Relaxed structures from a DFT study of these cases:
- a regular Si-Si bond near the interface of SiO2 on Si(001) (model 2)
- a regular Si-Si bond with added H and NH2 near the interface of SiO2 on Si(001) (model 2)

They can include metastable forms and reference structures, such as a clean host or a free molecule. Learned potentials proposed many of the starting structures, and made any amorphous part.

A periodic cell (H9NO84Si167), relaxed in r2SCAN:
261
Lattice="12.1738 0 0 0 12.1738 0 0.0833 -0.0539 29.9199" pbc="T T T"
H 12.104 8.187 0.06
Si 9.055 6.964 0.216
Si 7.028 10.762 0.542
Si 4.09 5.25 0.667
O 7.834 7.947 0.662
Si 0.918 0.427 0.831
O 8.583 5.588 0.928
H 3.51 1.242 1.097
Si 10.047 3.024 1.097
O 3.823 6.798 1.057
Si 11.146 7.768 1.098
O 2.023 11.433 1.144
Si 4.895 1.768 1.214
Si 0.01 4.111 1.224
Si 10.895 11.66 1.268
Si 7.296 8.854 1.939
O 2.954 9.104 1.885
Si 6.125 0.062 2.212
Si 8.711 4.603 2.232
Si 1.111 2.348 2.31
Si 4.715 3.763 2.372
Si 3.51 7.654 2.414
Si 9.893 1.164 2.483
Si 12.03 6.078 2.469
Si 10.969 9.667 2.469
Si 2.488 10.57 2.455
Si 6.714 4.282 3.536
Si 5.56 8.008 3.502
Si 7.9 0.675 3.638
Si 9.006 9.2 3.622
Si 4.327 11.502 3.613
Si 2.935 3.013 3.685
Si 1.768 6.682 3.709
Si 10.245 5.469 3.823
Si 0.61 10.232 3.83
Si 11.616 1.825 3.878
Si 6.097 6.134 4.897
Si 3.647 1.167 4.977
Si 7.277 2.489 4.996
Si 9.605 7.359 5.044
Si 4.907 9.719 5.016
Si 8.458 11.006 5.017
Si 2.36 4.842 5.057
Si 12.186 12.116 5.126
Si 10.937 3.665 5.161
Si 1.187 8.435 5.167
Si 4.256 5.486 6.311
Si 1.854 0.573 6.413
Si 5.453 1.836 6.353
Si 9.08 3.043 6.433
Si 7.823 6.711 6.406
Si 11.464 7.896 6.432
Si 3.066 9.097 6.399
Si 6.672 10.368 6.405
Si 10.299 11.554 6.402
Si 0.581 4.275 6.49
Si 6.066 0.02 7.741
Si 4.838 3.663 7.72
Si 3.637 7.276 7.746
Si 9.711 1.205 7.771
Si 1.207 2.4 7.778
Si 8.464 4.881 7.77
Si 12.101 6.096 7.817
Si 7.243 8.538 7.768
Si 10.889 9.738 7.774
Si 2.43 10.922 7.758
Si 7.897 0.59 9.118
Si 11.549 1.787 9.145
Si 3.017 3.048 9.122
Si 6.648 4.247 9.121
Si 1.784 6.726 9.122
Si 5.425 7.921 9.126
Si 9.07 9.123 9.128
Si 0.565 10.344 9.104
Si 4.238 11.577 9.089
Si 10.283 5.468 9.162
Si 3.622 1.195 10.471
Si 7.268 2.398 10.471
Si 10.914 3.619 10.49
Si 2.38 4.887 10.465
Si 6.052 6.095 10.465
Si 9.683 7.32 10.498
Si 1.149 8.549 10.496
Si 4.807 9.77 10.459
Si 8.493 10.946 10.499
Si 12.152 12.126 10.53
Si 5.447 1.766 11.828
Si 9.087 2.986 11.838
Si 0.553 4.292 11.841
Si 4.221 5.487 11.801
Si 7.86 6.716 11.839
Si 2.969 9.211 11.823
Si 6.626 10.382 11.804
Si 1.827 0.571 11.877
Si 11.488 7.949 11.878
Si 10.323 11.49 11.907
Si 1.218 2.45 13.139
Si 4.856 3.624 13.109
Si 8.47 4.849 13.131
Si 3.567 7.355 13.082
Si 7.215 8.587 13.145
Si 9.684 1.145 13.218
Si 12.029 6.107 13.213
Si 6.006 12.127 13.256
Si 10.872 9.685 13.383
Si 2.413 10.947 13.35
Si 1.759 6.754 14.417
Si 5.376 7.959 14.427
Si 11.576 1.803 14.453
Si 3.077 3.011 14.475
Si 6.66 4.222 14.467
Si 7.84 0.533 14.597
Si 10.181 5.485 14.584
Si 8.907 9.08 14.689
Si 0.605 10.344 14.789
Si 4.27 11.486 14.77
Si 2.526 4.952 15.648
H 11.154 8.439 15.571
Si 6.09 6.139 15.669
Si 7.378 2.459 15.845
Si 10.941 3.608 15.782
Si 12.166 0.16 16.014
Si 3.676 1.279 15.965
Si 1.55 8.461 16.05
Si 9.135 7.039 16.08
Si 5.01 9.574 16.131
Si 8.491 10.998 16.126
O 7.493 6.669 16.316
N 10.804 8.109 16.468
Si 0.636 4.428 16.899
H 10.488 8.963 16.937
Si 4.153 5.986 17.021
Si 10.111 0.281 17.217
Si 5.576 1.978 17.208
Si 9.34 2.595 17.18
Si 1.815 0.901 17.352
H 9.418 6.508 17.444
Si 12.139 7.451 17.429
Si 3.471 8.261 17.356
O 0.072 5.855 17.507
Si 6.864 9.959 17.57
O 5.324 3.302 18.122
O 6.061 0.828 18.242
H 2.183 11.928 18.222
Si 1.487 2.991 18.508
O 9.134 3.324 18.658
Si 4.287 4.396 18.709
O 11.632 7.819 18.917
O 3.094 8.535 18.945
O 10.328 10.062 18.947
Si 6.043 11.59 19.018
O 2.902 3.615 19.06
Si 10.601 11.623 19.335
Si 7.413 8.415 19.418
O 6.405 7.123 19.524
O 8.992 7.957 19.596
O 4.543 11.376 19.608
Si 10.464 8.63 19.677
O 0.488 2.934 19.783
O 12.136 11.801 19.866
O 4.915 4.981 20.08
Si 8.936 3.139 20.256
O 7.039 11.659 20.297
O 7.964 1.884 20.527
Si 3.042 8.358 20.56
H 7.104 9.227 20.614
O 9.645 12.013 20.588
Si 5.479 6.381 20.653
O 2.389 0.07 20.829
Si 8.172 0.362 21.027
O 10.348 2.792 20.957
O 8.295 4.436 20.99
O 4.202 7.317 21.027
O 1.555 7.927 21.038
Si 3.711 11.309 20.989
O 11.1 8.844 21.139
Si 0.815 -0.014 21.207
Si 11.934 2.769 21.204
O 3.312 9.776 21.265
O 0.259 1.367 21.832
Si 0.136 7.99 21.825
O 6.389 5.982 21.937
O 11.736 6.481 21.861
O 0.114 3.93 22.247
O 4.618 11.78 22.233
Si 7.396 4.762 22.312
O 0.696 11.015 22.316
H 8.048 0.241 22.481
O 6.616 3.405 22.75
Si 12.03 5.343 22.958
O 0.262 8.68 23.293
O 8.295 5.202 23.59
Si 0.104 10.268 23.606
O 1.192 5.803 23.721
Si 4.64 0.041 23.784
O 4.989 1.609 23.797
O 10.748 10.766 23.798
O 10.852 5.329 24.045
Si 6.156 2.658 24.113
O 3.186 11.944 24.437
Si 9.468 4.791 24.634
O 5.751 11.421 24.631
O 9.611 3.178 24.747
O 7.381 1.859 24.825
O 8.241 10.653 24.781
O 0.979 10.611 24.928
O 3.269 5.2 25.01
O 5.62 6.378 24.95
O 6.35 8.899 24.953
Si 9.762 11.106 25.036
O 5.561 3.773 25.107
Si 1.687 5.404 25.191
O 9.708 0.546 25.253
Si 6.76 10.408 25.355
Si 8.877 1.924 25.452
Si 4.777 5.113 25.504
Si 2.426 11.034 25.528
O 0.995 3.981 25.596
Si 6.066 7.621 25.881
O 3.323 9.737 25.894
O 9.22 5.457 26.091
O 1.322 6.615 26.21
O 10.339 10.184 26.229
O 2.931 2.498 26.584
O 7.396 7.254 26.722
O 0.473 1.561 26.813
Si 1.385 2.926 26.771
O 4.875 7.931 26.928
O 2.212 11.801 26.933
O 8.782 2.247 27.029
O 6.694 10.552 26.987
O 4.753 5.188 27.121
H 3.629 2.672 27.225
Si 8.291 6.034 27.284
Si 3.748 9.016 27.291
O 12.043 8.507 27.496
Si 1.118 7.437 27.594
Si 11.158 9.882 27.577
Si 0.927 0.25 27.687
O 7.319 4.828 27.784
O 2.448 8.306 27.937
O 12.046 11.212 27.854
O 5.439 2.937 28.087
O 1.106 3.713 28.139
Si 5.78 4.529 28.165
O 5.515 0.311 28.258
O 4.434 10.07 28.325
Si 5.848 10.885 28.359
O 9.288 0.161 28.494
Si 8.88 1.73 28.541
O 9.162 6.609 28.528
O 0.933 6.295 28.746
O 10.028 9.8 28.763
Si 5.867 1.689 29.044
O 1.258 0.778 29.186
O 7.461 1.83 29.303
Si 1.303 4.795 29.301
O 9.88 2.659 29.405
O 5.485 5.142 29.622
Si 9.399 11.102 29.582
O 2.878 4.705 29.739

A periodic cell (H9NO84Si167), relaxed in r2SCAN:
261
Lattice="12.1738 0 0 0 12.1738 0 0.0833 -0.0539 29.9199" pbc="T T T"
H 12.124 8.184 0.059
Si 9.072 6.95 0.193
Si 7.035 10.753 0.538
O 7.853 7.932 0.647
Si 4.116 5.239 0.657
Si 0.935 0.412 0.828
O 8.607 5.572 0.908
O 3.846 6.786 1.047
H 3.533 1.23 1.081
Si 10.071 3.01 1.095
Si 11.161 7.754 1.088
O 2.039 11.417 1.14
Si 4.916 1.76 1.206
Si 0.034 4.097 1.227
Si 10.907 11.648 1.256
Si 7.314 8.835 1.928
O 2.975 9.088 1.879
Si 6.141 0.05 2.209
Si 8.73 4.59 2.217
Si 1.131 2.33 2.31
Si 4.732 3.75 2.366
Si 3.531 7.637 2.406
Si 2.505 10.553 2.449
Si 9.913 1.149 2.482
Si 12.047 6.066 2.465
Si 10.983 9.653 2.458
Si 6.735 4.262 3.526
Si 5.58 7.986 3.495
Si 7.92 0.655 3.635
Si 9.023 9.179 3.614
Si 4.345 11.484 3.609
Si 2.957 2.993 3.682
Si 1.789 6.663 3.702
Si 10.262 5.451 3.816
Si 0.626 10.211 3.822
Si 11.637 1.804 3.878
Si 6.115 6.109 4.89
Si 3.668 1.146 4.976
Si 7.296 2.468 4.991
Si 2.379 4.822 5.05
Si 9.623 7.338 5.04
Si 4.927 9.697 5.008
Si 8.478 10.982 5.013
Si 0.036 12.093 5.125
Si 10.955 3.645 5.157
Si 1.207 8.415 5.161
Si 4.276 5.457 6.308
Si 1.88 0.544 6.415
Si 5.474 1.811 6.353
Si 9.098 3.018 6.428
Si 7.841 6.683 6.398
Si 11.487 7.868 6.426
Si 3.088 9.071 6.394
Si 6.691 10.34 6.4
Si 10.322 11.525 6.398
Si 0.603 4.25 6.484
Si 6.084 -0.011 7.739
Si 4.855 3.634 7.722
Si 3.657 7.248 7.741
Si 9.73 1.176 7.764
Si 1.23 2.375 7.773
Si 8.482 4.855 7.767
Si 12.124 6.068 7.812
Si 7.258 8.505 7.762
Si 10.918 9.708 7.77
Si 2.461 10.892 7.763
Si 7.915 0.556 9.11
Si 11.573 1.754 9.133
Si 3.037 3.009 9.129
Si 6.664 4.225 9.123
Si 1.809 6.69 9.12
Si 5.441 7.89 9.127
Si 9.092 9.085 9.111
Si 0.598 10.305 9.106
Si 4.269 11.539 9.104
Si 10.307 5.433 9.155
Si 3.638 1.153 10.487
Si 7.279 2.366 10.458
Si 10.935 3.58 10.48
Si 2.402 4.851 10.467
Si 6.065 6.071 10.474
Si 9.712 7.288 10.484
Si 1.188 8.509 10.502
Si 4.836 9.729 10.481
Si 8.512 10.902 10.478
Si 12.178 12.095 10.517
Si 5.467 1.742 11.834
Si 9.103 2.936 11.817
Si 0.575 4.241 11.836
Si 4.233 5.458 11.817
Si 7.891 6.695 11.828
Si 6.668 10.338 11.816
Si 1.84 0.513 11.894
Si 11.522 7.897 11.868
Si 3.001 9.163 11.855
Si 10.349 11.433 11.868
Si 1.236 2.4 13.143
Si 4.869 3.598 13.127
Si 8.49 4.812 13.093
Si 3.609 7.315 13.131
Si 9.681 1.07 13.172
Si 12.072 6.059 13.203
Si 7.313 8.563 13.175
Si 6.022 12.093 13.245
Si 10.957 9.657 13.356
Si 2.4 10.881 13.39
Si 11.571 1.694 14.395
Si 5.461 7.93 14.441
Si 3.087 2.983 14.496
Si 6.696 4.21 14.46
Si 10.214 5.411 14.541
Si 1.766 6.728 14.451
Si 7.857 0.477 14.587
Si 9.069 9.121 14.684
Si 4.274 11.463 14.745
Si 0.575 10.255 14.85
Si 10.899 3.477 15.695
Si 2.533 4.928 15.674
Si 6.179 6.12 15.71
Si 7.393 2.423 15.807
Si 9.15 7.07 15.878
Si 12.145 0.098 16.011
Si 3.684 1.236 15.973
Si 4.962 9.553 16.083
Si 8.5 10.954 16.148
Si 1.32 8.322 16.154
O 7.633 6.593 16.375
Si 0.557 4.316 16.806
Si 4.196 6.007 17.024
H 9.864 7.303 17.136
Si 10.104 0.241 17.235
Si 5.604 1.951 17.183
Si 9.327 2.538 17.174
O 11.873 5.68 17.215
Si 1.805 0.839 17.335
Si 3.392 8.29 17.329
Si 6.798 9.932 17.542
Si 0.331 7.01 17.903
O 5.358 3.279 18.096
O 6.173 0.83 18.208
H 2.171 11.874 18.216
Si 1.46 2.94 18.452
O 9.127 3.297 18.641
Si 4.301 4.357 18.666
H 2.085 5.643 18.651
O 11.36 7.65 18.826
O 2.898 3.571 18.946
O 3.231 8.76 18.908
O 10.296 10.035 18.94
N 1.547 6.428 18.985
Si 6.075 11.602 18.996
Si 10.614 11.576 19.342
Si 7.266 8.396 19.391
O 6.293 7.074 19.471
O 8.841 7.968 19.593
Si 10.337 8.582 19.624
O 4.578 11.508 19.612
O 0.502 2.938 19.761
H 1.192 6.196 19.906
O 12.159 11.747 19.852
O 4.848 4.919 20.08
Si 8.93 3.133 20.245
O 7.116 11.616 20.243
O 7.992 1.859 20.544
Si 3.046 8.441 20.495
Si 5.382 6.346 20.623
H 6.89 9.186 20.585
O 9.698 12.01 20.613
O 2.397 0.051 20.839
O 10.356 2.847 20.946
Si 8.207 0.331 21.023
O 8.247 4.424 20.957
O 4.085 7.27 20.965
O 1.51 8.232 20.999
Si 3.762 11.35 20.994
O 10.997 8.783 21.086
Si 0.821 -0.033 21.195
Si 11.943 2.773 21.181
O 3.478 9.794 21.27
O 0.248 1.357 21.792
O 11.906 6.484 21.763
Si 0.103 8.063 21.782
O 6.319 5.968 21.899
O 0.158 3.934 22.218
O 4.65 11.864 22.237
Si 7.342 4.757 22.275
O 0.689 11.011 22.32
H 8.044 0.191 22.471
O 6.572 3.398 22.73
Si 12.062 5.358 22.908
O 0.158 8.691 23.279
O 8.244 5.202 23.552
Si 0.076 10.281 23.608
O 1.181 5.805 23.742
Si 4.635 0.069 23.802
O 10.734 10.814 23.795
O 4.962 1.639 23.872
O 10.804 5.375 23.906
Si 6.15 2.682 24.122
O 3.173 11.929 24.419
Si 9.453 4.823 24.569
O 9.623 3.215 24.724
O 5.744 11.446 24.65
O 7.393 1.897 24.818
O 8.237 10.685 24.797
O 5.588 6.417 24.946
O 0.971 10.589 24.924
O 3.26 5.185 25.023
O 6.346 8.923 24.95
Si 9.758 11.139 25.043
O 5.589 3.818 25.11
Si 1.679 5.396 25.206
O 9.712 0.579 25.252
Si 8.891 1.963 25.442
Si 6.756 10.429 25.364
Si 4.773 5.137 25.508
Si 2.419 11.023 25.517
O 0.978 3.976 25.602
Si 6.062 7.646 25.879
O 3.319 9.732 25.893
O 9.228 5.499 26.03
O 1.322 6.61 26.222
O 10.35 10.205 26.221
O 2.923 2.488 26.583
O 7.4 7.267 26.703
O 0.466 1.557 26.822
Si 1.379 2.921 26.775
O 4.888 7.955 26.946
O 2.207 11.799 26.917
O 8.811 2.277 27.023
O 6.694 10.551 26.996
O 4.759 5.208 27.125
H 3.626 2.682 27.212
Si 8.304 6.046 27.246
Si 3.746 9.027 27.298
O 12.043 8.504 27.495
Si 1.121 7.437 27.604
Si 11.161 9.883 27.572
Si 0.932 0.245 27.687
O 7.333 4.836 27.743
O 2.449 8.312 27.943
O 12.053 11.207 27.864
O 5.454 2.944 28.071
O 1.111 3.713 28.142
Si 5.799 4.536 28.148
O 5.531 0.319 28.256
O 4.423 10.092 28.328
Si 5.847 10.891 28.365
O 9.289 0.163 28.479
Si 8.899 1.738 28.528
O 9.174 6.603 28.501
O 0.947 6.293 28.756
O 10.024 9.799 28.75
Si 5.885 1.7 29.033
O 1.278 0.769 29.184
O 7.479 1.849 29.288
Si 1.322 4.791 29.305
O 9.909 2.646 29.403
O 5.516 5.133 29.616
Si 9.401 11.104 29.57
O 2.903 4.697 29.726

A periodic cell (H9NO84Si167), relaxed in r2SCAN:
261
Lattice="12.1738 0 0 0 12.1738 0 0.0833 -0.0539 29.9199" pbc="T T T"
H 12.109 8.187 0.058
Si 9.06 6.957 0.196
Si 7.024 10.761 0.532
O 7.838 7.937 0.647
Si 4.097 5.244 0.658
Si 0.921 0.42 0.827
O 8.594 5.577 0.907
O 3.816 6.789 1.049
H 3.522 1.238 1.069
Si 10.059 3.018 1.101
Si 11.148 7.762 1.091
O 2.023 11.424 1.141
Si 4.904 1.768 1.203
Si 0.021 4.108 1.23
Si 10.893 11.655 1.256
Si 7.297 8.843 1.925
O 2.955 9.094 1.88
Si 6.127 0.057 2.205
Si 8.714 4.598 2.218
Si 1.116 2.337 2.31
Si 4.715 3.756 2.366
Si 3.51 7.643 2.408
Si 9.897 1.154 2.483
Si 12.031 6.074 2.47
Si 10.967 9.662 2.459
Si 2.488 10.56 2.451
Si 6.718 4.269 3.527
Si 5.562 7.992 3.493
Si 7.903 0.661 3.635
Si 9.005 9.187 3.614
Si 4.33 11.491 3.607
Si 2.94 2.999 3.684
Si 1.771 6.671 3.708
Si 10.244 5.458 3.818
Si 0.609 10.219 3.824
Si 11.621 1.81 3.879
Si 6.096 6.115 4.891
Si 3.65 1.152 4.977
Si 7.277 2.474 4.992
Si 9.603 7.345 5.041
Si 4.908 9.703 5.007
Si 8.459 10.988 5.014
Si 2.359 4.828 5.053
Si 0.018 12.099 5.128
Si 10.936 3.651 5.158
Si 1.187 8.422 5.164
Si 4.257 5.463 6.31
Si 1.862 0.55 6.417
Si 5.455 1.817 6.354
Si 9.079 3.023 6.43
Si 7.821 6.689 6.399
Si 11.466 7.875 6.428
Si 3.069 9.078 6.396
Si 6.672 10.345 6.4
Si 10.303 11.532 6.4
Si 0.583 4.256 6.487
Si 6.063 -0.006 7.739
Si 4.835 3.639 7.724
Si 3.636 7.254 7.743
Si 9.709 1.181 7.767
Si 1.21 2.38 7.775
Si 8.46 4.86 7.768
Si 12.102 6.074 7.815
Si 7.235 8.51 7.763
Si 10.896 9.715 7.773
Si 2.44 10.898 7.766
Si 7.894 0.56 9.112
Si 11.552 1.759 9.136
Si 3.016 3.014 9.132
Si 6.643 4.23 9.125
Si 1.788 6.697 9.123
Si 5.419 7.896 9.13
Si 9.069 9.09 9.112
Si 0.575 10.312 9.108
Si 4.248 11.545 9.106
Si 10.284 5.439 9.157
Si 3.615 1.157 10.489
Si 7.255 2.369 10.459
Si 10.912 3.585 10.483
Si 2.379 4.857 10.469
Si 6.042 6.076 10.476
Si 9.687 7.293 10.486
Si 1.166 8.516 10.505
Si 4.813 9.735 10.484
Si 8.487 10.905 10.482
Si 12.154 12.099 10.521
Si 5.443 1.745 11.835
Si 9.079 2.94 11.818
Si 0.552 4.247 11.839
Si 4.209 5.464 11.82
Si 7.865 6.702 11.832
Si 6.644 10.341 11.822
Si 1.818 0.515 11.897
Si 11.498 7.902 11.867
Si 2.978 9.171 11.86
Si 10.323 11.435 11.872
Si 1.214 2.403 13.143
Si 4.844 3.6 13.126
Si 8.464 4.816 13.092
Si 3.585 7.323 13.135
Si 9.652 1.073 13.174
Si 12.047 6.066 13.204
Si 7.281 8.567 13.185
Si 5.995 12.097 13.251
Si 10.931 9.657 13.359
Si 2.378 10.887 13.401
Si 11.546 1.693 14.389
Si 3.064 2.987 14.498
Si 6.666 4.222 14.458
Si 10.188 5.414 14.538
Si 1.744 6.731 14.452
Si 5.429 7.934 14.456
Si 7.827 0.489 14.594
Si 9.043 9.121 14.689
Si 4.251 11.474 14.76
Si 0.548 10.251 14.854
Si 10.879 3.478 15.686
Si 2.507 4.93 15.673
Si 6.133 6.117 15.726
Si 7.36 2.44 15.811
Si 9.111 7.064 15.878
Si 12.115 0.096 16.006
Si 3.665 1.252 15.988
Si 4.934 9.56 16.104
Si 8.477 10.962 16.148
Si 1.301 8.32 16.16
O 7.595 6.591 16.375
Si 0.547 4.296 16.794
Si 4.146 6.001 17.041
H 9.82 7.283 17.138
Si 10.075 0.258 17.231
Si 5.579 1.991 17.209
Si 9.302 2.553 17.162
O 11.844 5.641 17.241
Si 1.778 0.812 17.332
Si 3.37 8.276 17.343
Si 6.782 9.942 17.548
Si 0.287 6.997 17.882
O 5.34 3.315 18.131
O 6.167 0.858 18.213
H 2.149 11.832 18.19
Si 1.448 2.908 18.443
O 9.111 3.313 18.631
Si 4.237 4.373 18.686
O 11.293 7.697 18.734
N 1.477 6.288 18.914
O 3.169 8.687 18.948
O 2.887 3.501 18.958
O 10.249 10.073 18.953
Si 6.068 11.625 18.991
H 1.149 5.383 19.231
Si 10.585 11.611 19.344
Si 7.251 8.406 19.405
O 6.303 7.062 19.476
O 8.828 8.004 19.645
Si 10.327 8.612 19.611
O 4.563 11.536 19.6
O 0.471 2.972 19.747
H 1.695 6.792 19.757
O 12.136 11.771 19.846
O 4.765 4.966 20.101
Si 8.912 3.147 20.232
O 7.099 11.629 20.247
O 7.965 1.879 20.53
Si 5.388 6.357 20.637
Si 3.108 8.502 20.561
H 6.834 9.19 20.588
O 9.681 12.046 20.624
O 2.377 0.106 20.816
O 10.333 2.856 20.941
Si 8.184 0.357 21.024
O 8.238 4.437 20.952
O 4.155 7.351 21.03
O 1.576 8.174 21.032
O 11.069 8.805 21.036
Si 3.752 11.433 20.987
Si 0.802 -0.003 21.183
Si 11.92 2.794 21.171
O 3.467 9.878 21.297
O 0.227 1.381 21.785
O 11.881 6.501 21.779
Si 0.128 8.06 21.778
O 6.319 5.96 21.908
O 0.135 3.95 22.213
O 4.637 11.963 22.221
Si 7.348 4.757 22.281
O 0.695 11.036 22.305
H 8.017 0.226 22.473
O 6.586 3.396 22.742
Si 12.056 5.37 22.914
O 0.179 8.713 23.262
O 8.255 5.21 23.552
Si 0.081 10.302 23.593
O 1.188 5.808 23.735
Si 4.632 0.105 23.802
O 10.735 10.822 23.783
O 4.954 1.672 23.92
O 10.813 5.387 23.93
Si 6.161 2.698 24.143
O 3.173 11.943 24.414
Si 9.457 4.83 24.577
O 5.745 11.453 24.613
O 9.628 3.221 24.723
O 7.399 1.9 24.831
O 8.238 10.703 24.789
O 5.576 6.441 24.941
O 6.351 8.938 24.944
O 0.97 10.611 24.912
O 3.265 5.179 25.018
Si 9.762 11.148 25.035
O 5.62 3.85 25.125
Si 1.684 5.399 25.201
O 9.723 0.587 25.252
Si 6.754 10.447 25.349
Si 8.901 1.97 25.446
Si 4.777 5.156 25.51
Si 2.417 11.039 25.512
O 0.98 3.981 25.598
Si 6.062 7.664 25.876
O 3.314 9.744 25.884
O 9.221 5.501 26.038
O 1.329 6.614 26.217
O 10.353 10.208 26.21
O 2.915 2.495 26.606
O 7.398 7.277 26.697
O 0.46 1.565 26.818
Si 1.37 2.93 26.779
O 4.892 7.978 26.945
O 2.204 11.81 26.913
O 8.824 2.289 27.025
O 6.68 10.579 26.98
O 4.754 5.232 27.127
H 3.618 2.708 27.231
Si 8.297 6.056 27.25
Si 3.742 9.044 27.292
O 12.041 8.51 27.487
Si 1.12 7.444 27.598
Si 11.157 9.888 27.565
Si 0.926 0.253 27.684
O 7.323 4.851 27.753
O 2.447 8.322 27.934
O 12.05 11.212 27.857
O 5.441 2.963 28.074
O 1.083 3.725 28.14
Si 5.789 4.555 28.154
O 5.521 0.339 28.25
O 4.413 10.113 28.319
Si 5.838 10.911 28.355
O 9.278 0.171 28.478
Si 8.895 1.747 28.53
O 9.167 6.615 28.503
O 10.017 9.807 28.741
O 0.944 6.305 28.753
Si 5.877 1.717 29.032
O 1.267 0.775 29.182
O 7.471 1.865 29.28
Si 1.309 4.8 29.304
O 9.904 2.651 29.408
O 5.5 5.15 29.621
Si 9.393 11.109 29.565
O 2.891 4.696 29.719
